Relaxed structures from a DFT study of GaMe2(OiPr) adsorbed on bare Cu(111)

They can include metastable forms and reference structures, such as a clean host or a free molecule. Learned potentials proposed many of the starting structures, and made any amorphous part.

A slab (C5Cu108GaH13O), relaxed in r2SCAN+rVV10 with the first 54 atoms held:
128
Lattice="13.0813 0 0 -6.5407 11.3288 0 0 0 30" pbc="T T F"
Cu 2.907 0 5
Cu 7.267 0 5
Cu 11.628 0 5
Cu 0.727 1.259 5
Cu 5.087 1.259 5
Cu 9.448 1.259 5
Cu -1.454 2.518 5
Cu 2.907 2.518 5
Cu 7.267 2.518 5
Cu 0.727 3.776 5
Cu 5.087 3.776 5
Cu 9.448 3.776 5
Cu -1.454 5.035 5
Cu 2.907 5.035 5
Cu 7.267 5.035 5
Cu -3.634 6.294 5
Cu 0.727 6.294 5
Cu 5.087 6.294 5
Cu -1.454 7.553 5
Cu 2.907 7.553 5
Cu 7.267 7.553 5
Cu -3.634 8.811 5
Cu 0.727 8.811 5
Cu 5.087 8.811 5
Cu -5.814 10.07 5
Cu -1.454 10.07 5
Cu 2.907 10.07 5
Cu 1.454 0 7.056
Cu 5.814 0 7.056
Cu 10.174 0 7.056
Cu -0.727 1.259 7.056
Cu 3.634 1.259 7.056
Cu 7.994 1.259 7.056
Cu 1.454 2.518 7.056
Cu 5.814 2.518 7.056
Cu 10.174 2.518 7.056
Cu -0.727 3.776 7.056
Cu 3.634 3.776 7.056
Cu 7.994 3.776 7.056
Cu -2.907 5.035 7.056
Cu 1.454 5.035 7.056
Cu 5.814 5.035 7.056
Cu -0.727 6.294 7.056
Cu 3.634 6.294 7.056
Cu 7.994 6.294 7.056
Cu -2.907 7.553 7.056
Cu 1.454 7.553 7.056
Cu 5.814 7.553 7.056
Cu -5.087 8.811 7.056
Cu -0.727 8.811 7.056
Cu 3.634 8.811 7.056
Cu -2.907 10.07 7.056
Cu 1.454 10.07 7.056
Cu 5.814 10.07 7.056
Cu 2.176 1.248 9.094
Cu 6.532 1.241 9.096
Cu 10.889 1.242 9.086
Cu -0.014 2.504 9.102
Cu 4.354 2.505 9.099
Cu 8.711 2.498 9.084
Cu -2.177 3.781 9.125
Cu 2.173 3.767 9.094
Cu 6.536 3.761 9.097
Cu -0.026 5.024 9.134
Cu 4.359 5.022 9.097
Cu 8.716 5.017 9.102
Cu -2.178 6.267 9.135
Cu 2.174 6.279 9.096
Cu 6.533 6.285 9.094
Cu -0.006 7.541 9.1
Cu 4.355 7.54 9.098
Cu 8.717 7.54 9.096
Cu -2.19 8.798 9.097
Cu 2.174 8.799 9.097
Cu 6.534 8.799 9.099
Cu -4.371 10.062 9.097
Cu -0.008 10.058 9.097
Cu 4.35 10.055 9.096
Cu -2.189 11.317 9.098
Cu 2.175 11.32 9.108
Cu 6.53 11.317 9.097
Cu 0.724 1.231 11.124
Cu 5.074 1.239 11.138
Cu 2.902 2.496 11.139
Cu 7.239 2.49 11.126
Cu 11.603 2.467 11.13
Cu 0.74 3.741 11.119
Cu 9.413 3.726 11.123
Cu 5.075 3.758 11.139
Cu 2.907 5.016 11.129
Cu 7.244 5.018 11.124
Cu 0.742 6.296 11.127
Cu 5.077 6.276 11.139
Cu 9.411 6.287 11.123
Cu 2.907 7.541 11.136
Cu 7.251 7.537 11.14
Cu -1.457 7.568 11.128
Cu -3.649 8.801 11.13
Cu 0.726 8.808 11.136
Cu 5.077 8.791 11.138
Cu -1.463 10.064 11.136
Cu 2.899 10.055 11.14
Cu 7.257 10.05 11.139
Cu -3.645 11.311 11.139
Cu 0.719 11.313 11.14
Cu 5.078 11.293 11.127
Cu 9.44 1.244 11.164
Cu -1.447 5.043 11.28
O -1.672 4.814 13.211
Ga 10.507 3.092 13.416
H 0.701 6.139 13.498
H -1.427 7.502 13.514
H -0.28 1.921 13.806
H 8.286 4.37 13.832
H 11.464 0.848 14.247
H 8.091 2.651 14.211
C 11.816 1.881 14.274
C 8.773 3.5 14.277
H 0.74 4.542 14.273
C -1.183 5.53 14.347
H -2.871 6.88 14.337
C 0.333 5.552 14.353
C -1.782 6.922 14.38
H -1.528 4.982 15.238
H -1.168 2.191 15.32
H 8.971 3.712 15.333
H 0.72 6.02 15.261
H -1.48 7.463 15.28

A slab (C5Cu108GaH13O), relaxed in r2SCAN+rVV10 with the first 54 atoms held:
128
Lattice="13.0813 0 0 -6.5407 11.3288 0 0 0 30" pbc="T T F"
Cu 2.907 0 5
Cu 7.267 0 5
Cu 11.628 0 5
Cu 0.727 1.259 5
Cu 5.087 1.259 5
Cu 9.448 1.259 5
Cu -1.454 2.518 5
Cu 2.907 2.518 5
Cu 7.267 2.518 5
Cu 0.727 3.776 5
Cu 5.087 3.776 5
Cu 9.448 3.776 5
Cu -1.454 5.035 5
Cu 2.907 5.035 5
Cu 7.267 5.035 5
Cu -3.634 6.294 5
Cu 0.727 6.294 5
Cu 5.087 6.294 5
Cu -1.454 7.553 5
Cu 2.907 7.553 5
Cu 7.267 7.553 5
Cu -3.634 8.811 5
Cu 0.727 8.811 5
Cu 5.087 8.811 5
Cu -5.814 10.07 5
Cu -1.454 10.07 5
Cu 2.907 10.07 5
Cu 1.454 0 7.056
Cu 5.814 0 7.056
Cu 10.174 0 7.056
Cu -0.727 1.259 7.056
Cu 3.634 1.259 7.056
Cu 7.994 1.259 7.056
Cu 1.454 2.518 7.056
Cu 5.814 2.518 7.056
Cu 10.174 2.518 7.056
Cu -0.727 3.776 7.056
Cu 3.634 3.776 7.056
Cu 7.994 3.776 7.056
Cu -2.907 5.035 7.056
Cu 1.454 5.035 7.056
Cu 5.814 5.035 7.056
Cu -0.727 6.294 7.056
Cu 3.634 6.294 7.056
Cu 7.994 6.294 7.056
Cu -2.907 7.553 7.056
Cu 1.454 7.553 7.056
Cu 5.814 7.553 7.056
Cu -5.087 8.811 7.056
Cu -0.727 8.811 7.056
Cu 3.634 8.811 7.056
Cu -2.907 10.07 7.056
Cu 1.454 10.07 7.056
Cu 5.814 10.07 7.056
Cu 2.17 1.249 9.1
Cu 6.527 1.249 9.097
Cu 10.895 1.244 9.103
Cu -0.008 2.51 9.1
Cu 4.351 2.508 9.098
Cu 8.706 2.495 9.094
Cu 10.882 3.748 9.068
Cu 2.163 3.764 9.112
Cu 6.532 3.765 9.099
Cu 0.002 5.037 9.107
Cu 4.353 5.025 9.094
Cu 8.717 5.021 9.094
Cu -2.18 6.287 9.115
Cu 2.158 6.284 9.125
Cu 6.537 6.282 9.1
Cu -0.011 7.539 9.127
Cu 4.362 7.539 9.092
Cu 8.713 7.544 9.096
Cu -2.175 8.777 9.136
Cu 2.18 8.799 9.09
Cu 6.538 8.801 9.1
Cu -4.362 10.056 9.1
Cu -0.013 10.064 9.089
Cu 4.359 10.056 9.097
Cu -2.193 11.319 9.095
Cu 2.172 11.314 9.097
Cu 6.536 11.316 9.097
Cu 7.256 0.006 11.135
Cu 0.718 1.24 11.133
Cu 5.068 1.246 11.14
Cu 9.435 1.24 11.139
Cu 2.89 2.5 11.133
Cu 7.246 2.5 11.14
Cu 11.611 2.482 11.15
Cu 9.409 3.742 11.12
Cu 5.073 3.758 11.138
Cu -1.502 4.943 11.071
Cu 2.916 5.016 11.131
Cu 7.249 5.016 11.138
Cu 5.083 6.279 11.138
Cu 9.417 6.271 11.121
Cu 7.258 7.536 11.141
Cu 2.93 7.553 11.123
Cu -3.643 8.79 11.148
Cu 5.09 8.799 11.14
Cu 0.752 8.861 11.089
Cu -1.468 10.068 11.127
Cu 2.918 10.068 11.137
Cu 7.264 10.052 11.139
Cu -3.645 11.312 11.141
Cu 5.085 11.311 11.14
Cu 0.686 3.767 11.178
Cu 0.756 6.296 11.202
Cu -1.47 7.518 11.244
O -0.256 6.829 12.93
H 0.356 8.763 13.236
Ga -0.478 4.87 13.384
H 2.058 4.592 13.929
H -2.942 5.492 13.878
C 0.121 7.873 13.858
H 2.174 7.224 13.953
H 1.197 3.055 14.08
H 10.398 3.753 14.102
H -1.929 8.476 14.12
C 1.131 4.128 14.267
C -2.248 4.742 14.259
C 1.366 7.507 14.634
C -1.065 8.211 14.735
H 1.7 8.364 15.222
H 1.028 4.281 15.347
H -2.108 4.896 15.334
H 1.179 6.676 15.317
H -1.335 7.358 15.361
H -0.831 9.057 15.385

A slab (C5Cu108GaH13O), relaxed in r2SCAN+rVV10 with the first 54 atoms held:
128
Lattice="13.0813 0 0 -6.5407 11.3288 0 0 0 30" pbc="T T F"
Cu 2.907 0 5
Cu 7.267 0 5
Cu 11.628 0 5
Cu 0.727 1.259 5
Cu 5.087 1.259 5
Cu 9.448 1.259 5
Cu -1.454 2.518 5
Cu 2.907 2.518 5
Cu 7.267 2.518 5
Cu 0.727 3.776 5
Cu 5.087 3.776 5
Cu 9.448 3.776 5
Cu -1.454 5.035 5
Cu 2.907 5.035 5
Cu 7.267 5.035 5
Cu -3.634 6.294 5
Cu 0.727 6.294 5
Cu 5.087 6.294 5
Cu -1.454 7.553 5
Cu 2.907 7.553 5
Cu 7.267 7.553 5
Cu -3.634 8.811 5
Cu 0.727 8.811 5
Cu 5.087 8.811 5
Cu -5.814 10.07 5
Cu -1.454 10.07 5
Cu 2.907 10.07 5
Cu 1.454 0 7.056
Cu 5.814 0 7.056
Cu 10.174 0 7.056
Cu -0.727 1.259 7.056
Cu 3.634 1.259 7.056
Cu 7.994 1.259 7.056
Cu 1.454 2.518 7.056
Cu 5.814 2.518 7.056
Cu 10.174 2.518 7.056
Cu -0.727 3.776 7.056
Cu 3.634 3.776 7.056
Cu 7.994 3.776 7.056
Cu -2.907 5.035 7.056
Cu 1.454 5.035 7.056
Cu 5.814 5.035 7.056
Cu -0.727 6.294 7.056
Cu 3.634 6.294 7.056
Cu 7.994 6.294 7.056
Cu -2.907 7.553 7.056
Cu 1.454 7.553 7.056
Cu 5.814 7.553 7.056
Cu -5.087 8.811 7.056
Cu -0.727 8.811 7.056
Cu 3.634 8.811 7.056
Cu -2.907 10.07 7.056
Cu 1.454 10.07 7.056
Cu 5.814 10.07 7.056
Cu 2.17 1.247 9.095
Cu 6.528 1.237 9.094
Cu 10.903 1.271 9.139
Cu -0.025 2.509 9.128
Cu 4.358 2.503 9.095
Cu 8.706 2.493 9.076
Cu 2.178 3.764 9.091
Cu 6.538 3.767 9.103
Cu 10.899 3.764 9.123
Cu -0.018 5.023 9.117
Cu 4.361 5.024 9.093
Cu 8.705 5.033 9.066
Cu -2.183 6.265 9.13
Cu 2.178 6.282 9.093
Cu 6.535 6.284 9.103
Cu -0.007 7.543 9.093
Cu 4.354 7.543 9.098
Cu 8.717 7.535 9.106
Cu -2.193 8.794 9.096
Cu 2.172 8.797 9.101
Cu 6.533 8.8 9.098
Cu -4.371 10.06 9.097
Cu -0.011 10.053 9.098
Cu 4.351 10.062 9.098
Cu -2.192 11.313 9.099
Cu 2.171 11.307 9.092
Cu 6.53 11.315 9.096
Cu 9.341 3.759 11.047
Cu 0.721 1.23 11.127
Cu 5.067 1.232 11.137
Cu 9.413 1.226 11.119
Cu 2.91 2.49 11.13
Cu 7.222 2.476 11.125
Cu 0.77 3.758 11.109
Cu 5.074 3.759 11.136
Cu 2.917 5.027 11.125
Cu 0.74 6.301 11.119
Cu 5.08 6.281 11.139
Cu 2.905 7.541 11.141
Cu 7.251 7.542 11.14
Cu -1.456 7.551 11.13
Cu -3.647 8.79 11.128
Cu 0.72 8.799 11.142
Cu 5.076 8.798 11.138
Cu -1.469 10.05 11.138
Cu 2.896 10.052 11.14
Cu 7.255 10.05 11.138
Cu -3.648 11.304 11.139
Cu 0.708 11.301 11.137
Cu 5.075 11.309 11.141
Cu -1.43 5.04 11.218
Cu 7.243 5.027 11.16
Cu 9.42 6.251 11.166
Cu 11.594 2.507 11.265
O -1.657 3.801 12.956
Ga 9.665 4.771 13.329
H 1.057 3.643 13.372
H -0.349 1.539 13.712
H 8.62 2.438 13.798
H 0.413 5.217 13.899
H -1.907 6.78 13.958
C 0.45 4.152 14.138
H -3.608 7.237 14.089
C -0.938 3.555 14.191
C 8.562 3.422 14.266
H 7.516 3.736 14.271
C -2.893 6.434 14.274
H 11.138 1.667 14.474
C -0.929 2.067 14.478
H -1.499 4.065 14.988
H 0.968 4.023 15.091
H 8.908 3.346 15.302
H -2.874 6.231 15.35
H -0.473 1.862 15.45

A slab (C5Cu108GaH13O), relaxed in r2SCAN+rVV10 with the first 54 atoms held:
128
Lattice="13.0813 0 0 -6.5407 11.3288 0 0 0 30" pbc="T T F"
Cu 2.907 0 5
Cu 7.267 0 5
Cu 11.628 0 5
Cu 0.727 1.259 5
Cu 5.087 1.259 5
Cu 9.448 1.259 5
Cu -1.454 2.518 5
Cu 2.907 2.518 5
Cu 7.267 2.518 5
Cu 0.727 3.776 5
Cu 5.087 3.776 5
Cu 9.448 3.776 5
Cu -1.454 5.035 5
Cu 2.907 5.035 5
Cu 7.267 5.035 5
Cu -3.634 6.294 5
Cu 0.727 6.294 5
Cu 5.087 6.294 5
Cu -1.454 7.553 5
Cu 2.907 7.553 5
Cu 7.267 7.553 5
Cu -3.634 8.811 5
Cu 0.727 8.811 5
Cu 5.087 8.811 5
Cu -5.814 10.07 5
Cu -1.454 10.07 5
Cu 2.907 10.07 5
Cu 1.454 0 7.056
Cu 5.814 0 7.056
Cu 10.174 0 7.056
Cu -0.727 1.259 7.056
Cu 3.634 1.259 7.056
Cu 7.994 1.259 7.056
Cu 1.454 2.518 7.056
Cu 5.814 2.518 7.056
Cu 10.174 2.518 7.056
Cu -0.727 3.776 7.056
Cu 3.634 3.776 7.056
Cu 7.994 3.776 7.056
Cu -2.907 5.035 7.056
Cu 1.454 5.035 7.056
Cu 5.814 5.035 7.056
Cu -0.727 6.294 7.056
Cu 3.634 6.294 7.056
Cu 7.994 6.294 7.056
Cu -2.907 7.553 7.056
Cu 1.454 7.553 7.056
Cu 5.814 7.553 7.056
Cu -5.087 8.811 7.056
Cu -0.727 8.811 7.056
Cu 3.634 8.811 7.056
Cu -2.907 10.07 7.056
Cu 1.454 10.07 7.056
Cu 5.814 10.07 7.056
Cu 6.53 1.245 9.097
Cu 10.893 1.248 9.1
Cu 2.169 1.251 9.096
Cu -0.01 2.505 9.098
Cu 4.351 2.504 9.099
Cu 8.71 2.498 9.094
Cu 2.172 3.764 9.099
Cu 6.531 3.759 9.095
Cu 10.891 3.768 9.1
Cu -0.01 5.025 9.103
Cu 4.354 5.022 9.098
Cu 8.713 5.02 9.092
Cu -2.184 6.289 9.123
Cu 2.178 6.283 9.093
Cu 6.536 6.282 9.101
Cu -0.025 7.539 9.127
Cu 4.358 7.54 9.097
Cu 8.71 7.542 9.085
Cu -2.182 8.782 9.132
Cu 2.177 8.797 9.095
Cu 6.535 8.799 9.101
Cu -4.365 10.055 9.101
Cu -0.006 10.057 9.095
Cu 4.355 10.058 9.097
Cu -2.192 11.314 9.094
Cu 2.173 11.315 9.099
Cu 6.533 11.318 9.097
Cu 0.714 1.242 11.137
Cu 5.074 1.245 11.139
Cu 9.437 1.241 11.14
Cu 2.894 2.498 11.139
Cu 7.254 2.496 11.138
Cu 11.616 2.495 11.144
Cu 9.431 3.749 11.122
Cu 0.72 3.751 11.14
Cu 5.072 3.754 11.137
Cu -1.464 4.993 11.137
Cu 2.906 5.012 11.141
Cu 7.235 5.001 11.127
Cu 0.755 6.259 11.118
Cu 5.076 6.276 11.138
Cu 9.384 6.279 11.115
Cu 2.908 7.536 11.135
Cu 0.742 8.813 11.12
Cu 5.078 8.794 11.139
Cu -1.459 10.079 11.118
Cu 2.905 10.056 11.139
Cu 7.243 10.062 11.134
Cu -3.648 11.316 11.125
Cu 0.721 11.32 11.136
Cu 5.074 11.313 11.137
Cu -1.442 7.541 11.238
Cu 7.249 7.538 11.152
Cu -3.675 8.784 11.154
O -1.578 7.118 13.151
Ga -3.47 7.477 13.453
H 0.348 6.615 13.587
H 0.176 9.092 13.569
H 9.267 4.939 13.844
H -3.043 10.021 13.834
H 7.728 5.801 14.014
C -0.5 7.109 14.096
C 8.798 5.848 14.223
H -4.733 9.607 14.166
C -3.701 9.265 14.265
C -0.086 8.519 14.468
H -1.205 5.278 14.991
H -0.899 9.042 14.976
H 0.787 8.506 15.123
H 8.943 5.891 15.308
C -0.893 6.276 15.3
H -3.47 9.168 15.332
H -1.719 6.748 15.841
H -0.051 6.182 15.99

The free adsorbate (C5GaH13O), relaxed in r2SCAN+rVV10:
20
C5GaH13O
Ga -0.981 -1.15 -0.067
C 0.27 -2.286 0.907
H -0.035 -3.331 0.889
H 0.333 -1.965 1.949
H 1.272 -2.206 0.482
C -2.704 -1.512 -0.883
H -2.608 -2.257 -1.675
H -3.407 -1.908 -0.149
H -3.113 -0.597 -1.308
C 1.765 1.017 -0.884
C 0.728 1.078 0.226
C 0.505 2.5 0.711
O -0.511 0.571 -0.246
H 1.92 -0.014 -1.212
H 1.421 1.598 -1.742
H 2.726 1.418 -0.553
H 1.089 0.473 1.073
H 1.43 2.934 1.096
H 0.147 3.118 -0.115
H -0.246 2.52 1.502

A slab (C5Cu108GaH13O), relaxed in rev-vdW-DF2 with the first 54 atoms held:
128
Lattice="13.2553 0 0 -6.6277 11.4794 0 0 0 30.399" pbc="T T F"
Cu 2.946 0 5.066
Cu 7.364 0 5.066
Cu 11.783 0 5.066
Cu 0.737 1.276 5.066
Cu 5.155 1.276 5.066
Cu 9.574 1.276 5.066
Cu -1.473 2.551 5.066
Cu 2.946 2.551 5.066
Cu 7.364 2.551 5.066
Cu 0.737 3.826 5.066
Cu 5.155 3.826 5.066
Cu 9.574 3.826 5.066
Cu -1.473 5.102 5.066
Cu 2.946 5.102 5.066
Cu 7.364 5.102 5.066
Cu -3.682 6.378 5.066
Cu 0.737 6.378 5.066
Cu 5.155 6.378 5.066
Cu -1.473 7.654 5.066
Cu 2.946 7.654 5.066
Cu 7.364 7.654 5.066
Cu -3.682 8.928 5.066
Cu 0.737 8.928 5.066
Cu 5.155 8.928 5.066
Cu -5.891 10.204 5.066
Cu -1.473 10.204 5.066
Cu 2.946 10.204 5.066
Cu 1.473 0 7.15
Cu 5.891 0 7.15
Cu 10.309 0 7.15
Cu -0.737 1.276 7.15
Cu 3.682 1.276 7.15
Cu 8.1 1.276 7.15
Cu 1.473 2.551 7.15
Cu 5.891 2.551 7.15
Cu 10.309 2.551 7.15
Cu -0.737 3.826 7.15
Cu 3.682 3.826 7.15
Cu 8.1 3.826 7.15
Cu -2.946 5.102 7.15
Cu 1.473 5.102 7.15
Cu 5.891 5.102 7.15
Cu -0.737 6.378 7.15
Cu 3.682 6.378 7.15
Cu 8.1 6.378 7.15
Cu -2.946 7.654 7.15
Cu 1.473 7.654 7.15
Cu 5.891 7.654 7.15
Cu -5.155 8.928 7.15
Cu -0.737 8.928 7.15
Cu 3.682 8.928 7.15
Cu -2.946 10.204 7.15
Cu 1.473 10.204 7.15
Cu 5.891 10.204 7.15
Cu 2.202 1.26 9.213
Cu 6.616 1.254 9.215
Cu 11.031 1.255 9.204
Cu -0.018 2.533 9.22
Cu 4.408 2.534 9.218
Cu 8.825 2.527 9.203
Cu -2.208 3.829 9.247
Cu 2.198 3.813 9.213
Cu 6.619 3.808 9.215
Cu 4.413 5.085 9.216
Cu 8.83 5.078 9.22
Cu 2.2 6.358 9.214
Cu 6.617 6.364 9.213
Cu -0.009 7.638 9.216
Cu 4.41 7.636 9.217
Cu 8.83 7.636 9.213
Cu -2.222 8.912 9.214
Cu 2.2 8.911 9.217
Cu 6.618 8.911 9.218
Cu -4.432 10.191 9.216
Cu -0.011 10.187 9.216
Cu 4.405 10.184 9.215
Cu -2.221 11.463 9.217
Cu 2.201 11.466 9.227
Cu 6.615 11.463 9.215
Cu -0.032 5.086 9.256
Cu -2.209 6.344 9.255
Cu 0.727 1.242 11.272
Cu 5.136 1.249 11.288
Cu 9.561 1.253 11.313
Cu 2.934 2.522 11.289
Cu 7.332 2.517 11.272
Cu 11.75 2.495 11.277
Cu 0.742 3.785 11.266
Cu 5.138 3.801 11.288
Cu 9.536 3.768 11.271
Cu 2.938 5.077 11.279
Cu 7.338 5.077 11.273
Cu 0.747 6.374 11.272
Cu 5.14 6.351 11.288
Cu 9.532 6.362 11.268
Cu 2.94 7.634 11.286
Cu 7.343 7.63 11.29
Cu -1.48 7.662 11.27
Cu -3.702 8.91 11.278
Cu 0.73 8.917 11.287
Cu 5.14 8.9 11.288
Cu -1.487 10.19 11.285
Cu 2.932 10.182 11.29
Cu 7.349 10.178 11.288
Cu 5.14 11.437 11.274
Cu -3.699 11.454 11.288
Cu 0.724 11.457 11.29
Cu -1.471 5.106 11.447
O -1.715 4.839 13.397
Ga 10.628 3.098 13.624
H 0.641 6.199 13.734
H -1.542 7.548 13.712
H -0.316 1.927 14.012
H 8.389 4.38 14.039
H 11.591 0.836 14.445
H 8.197 2.642 14.405
C 11.948 1.875 14.483
C 8.876 3.502 14.484
H 0.685 4.607 14.545
H -2.992 6.887 14.521
C -1.264 5.57 14.55
C 0.256 5.619 14.595
C -1.896 6.954 14.577
H -1.621 5.01 15.44
H -1.22 2.184 15.539
H 0.611 6.11 15.513
H -1.618 7.5 15.492
H 9.075 3.703 15.55

A slab (C5Cu108GaH13O), relaxed in vdW-DF2 with the first 54 atoms held:
128
Lattice="13.7917 0 0 -6.8958 11.9439 0 0 0 31.629" pbc="T T F"
Cu 3.065 0 5.271
Cu 7.662 0 5.271
Cu 12.259 0 5.271
Cu 0.766 1.327 5.271
Cu 5.363 1.327 5.271
Cu 9.961 1.327 5.271
Cu -1.533 2.655 5.271
Cu 3.065 2.655 5.271
Cu 7.662 2.655 5.271
Cu 0.767 3.981 5.271
Cu 5.363 3.981 5.271
Cu 9.961 3.981 5.271
Cu -1.533 5.308 5.271
Cu 3.065 5.308 5.271
Cu 7.662 5.308 5.271
Cu -3.831 6.636 5.271
Cu 0.766 6.636 5.271
Cu 5.363 6.636 5.271
Cu -1.533 7.963 5.271
Cu 3.065 7.963 5.271
Cu 7.662 7.963 5.271
Cu -3.831 9.289 5.271
Cu 0.767 9.289 5.271
Cu 5.363 9.289 5.271
Cu -6.13 10.617 5.271
Cu -1.533 10.617 5.271
Cu 3.065 10.617 5.271
Cu 1.533 0 7.439
Cu 6.13 0 7.439
Cu 10.726 0 7.439
Cu -0.766 1.327 7.439
Cu 3.831 1.327 7.439
Cu 8.428 1.327 7.439
Cu 1.533 2.655 7.439
Cu 6.13 2.655 7.439
Cu 10.726 2.655 7.439
Cu -0.766 3.981 7.439
Cu 3.831 3.981 7.439
Cu 8.428 3.981 7.439
Cu -3.065 5.308 7.439
Cu 1.533 5.308 7.439
Cu 6.13 5.308 7.439
Cu -0.767 6.636 7.439
Cu 3.831 6.636 7.439
Cu 8.428 6.636 7.439
Cu -3.065 7.963 7.439
Cu 1.533 7.963 7.439
Cu 6.13 7.963 7.439
Cu -5.363 9.289 7.439
Cu -0.767 9.289 7.439
Cu 3.831 9.289 7.439
Cu -3.065 10.617 7.439
Cu 1.533 10.617 7.439
Cu 6.13 10.617 7.439
Cu 2.284 1.302 9.583
Cu 6.878 1.294 9.584
Cu 11.472 1.296 9.57
Cu -0.029 2.627 9.592
Cu 4.58 2.627 9.588
Cu 9.178 2.62 9.57
Cu 2.281 3.959 9.579
Cu 6.881 3.953 9.585
Cu 11.491 3.978 9.628
Cu -0.045 5.282 9.64
Cu 4.586 5.28 9.586
Cu 9.185 5.27 9.592
Cu -2.299 6.583 9.641
Cu 2.286 6.605 9.579
Cu 6.882 6.61 9.583
Cu -0.014 7.938 9.58
Cu 4.585 7.934 9.588
Cu 9.184 7.936 9.579
Cu -2.319 9.263 9.579
Cu 2.284 9.261 9.587
Cu 6.881 9.261 9.588
Cu -4.616 10.593 9.586
Cu -0.018 10.589 9.586
Cu 4.578 10.585 9.585
Cu -2.317 11.919 9.588
Cu 2.284 11.919 9.596
Cu 6.878 11.917 9.585
Cu 0.744 1.279 11.733
Cu 5.334 1.286 11.749
Cu 7.618 2.604 11.729
Cu 12.202 2.578 11.737
Cu 0.771 3.919 11.717
Cu 5.338 3.941 11.75
Cu 9.923 3.894 11.736
Cu 3.05 5.268 11.739
Cu 7.632 5.265 11.734
Cu 0.779 6.627 11.719
Cu 5.343 6.592 11.75
Cu 9.904 6.608 11.717
Cu 3.055 7.928 11.747
Cu -1.545 7.97 11.719
Cu 5.342 9.244 11.749
Cu -3.859 9.257 11.739
Cu 0.752 9.265 11.748
Cu -1.558 10.591 11.747
Cu 7.64 10.575 11.75
Cu -3.859 11.904 11.75
Cu 5.342 11.881 11.729
Cu 9.934 1.28 11.767
Cu 3.046 2.61 11.75
Cu 7.633 7.924 11.75
Cu 3.043 10.577 11.751
Cu 0.743 11.905 11.751
Cu -1.522 5.326 11.97
O -1.733 4.98 13.998
Ga 11.082 3.26 14.301
H 0.622 6.383 14.404
H -1.623 7.717 14.397
H -0.422 2.02 14.679
H 8.852 4.6 14.68
H 12.013 0.921 15.017
H 8.59 2.87 15.002
C 12.381 1.942 15.128
C 9.284 3.703 15.123
H 0.673 4.791 15.184
C -1.296 5.717 15.187
C 0.236 5.79 15.241
H -3.049 7.006 15.176
C -1.962 7.099 15.235
H -1.641 5.142 16.059
H 12.446 2.184 16.194
H 9.453 3.873 16.192
H 0.566 6.264 16.17
H -1.705 7.618 16.163

The free adsorbate (C5GaH13O), relaxed in rev-vdW-DF2:
20
C5GaH13O
Ga -1.423 0.244 -0.465
C -1.997 -1.473 0.305
H -2.919 -1.834 -0.168
H -2.195 -1.339 1.379
H -1.215 -2.237 0.2
C -2.427 1.713 -1.278
H -3.215 2.067 -0.598
H -1.75 2.543 -1.509
H -2.914 1.378 -2.205
C 2.664 0.002 -0.572
C 1.326 -0.287 0.1
C 1.402 -0.107 1.613
O 0.356 0.599 -0.457
H 2.582 -0.126 -1.66
H 2.965 1.041 -0.37
H 3.449 -0.671 -0.196
H 1.05 -1.341 -0.113
H 2.165 -0.766 2.056
H 1.659 0.937 1.852
H 0.436 -0.342 2.084

The free adsorbate (C5GaH13O), relaxed in vdW-DF2:
20
C5GaH13O
Ga -1.464 0.227 -0.497
C -2.003 -1.613 0.091
H -3.045 -1.811 -0.154
H -1.868 -1.705 1.17
H -1.372 -2.358 -0.395
C -2.469 1.765 -1.269
H -3.221 2.115 -0.56
H -1.775 2.574 -1.488
H -2.981 1.465 -2.184
C 2.599 -0.122 -0.569
C 1.308 -0.254 0.253
C 1.527 0.088 1.736
O 0.323 0.646 -0.312
H 2.411 -0.374 -1.614
H 2.965 0.906 -0.525
H 3.376 -0.788 -0.184
H 0.952 -1.293 0.182
H 2.282 -0.565 2.182
H 1.859 1.125 1.834
H 0.598 -0.028 2.3
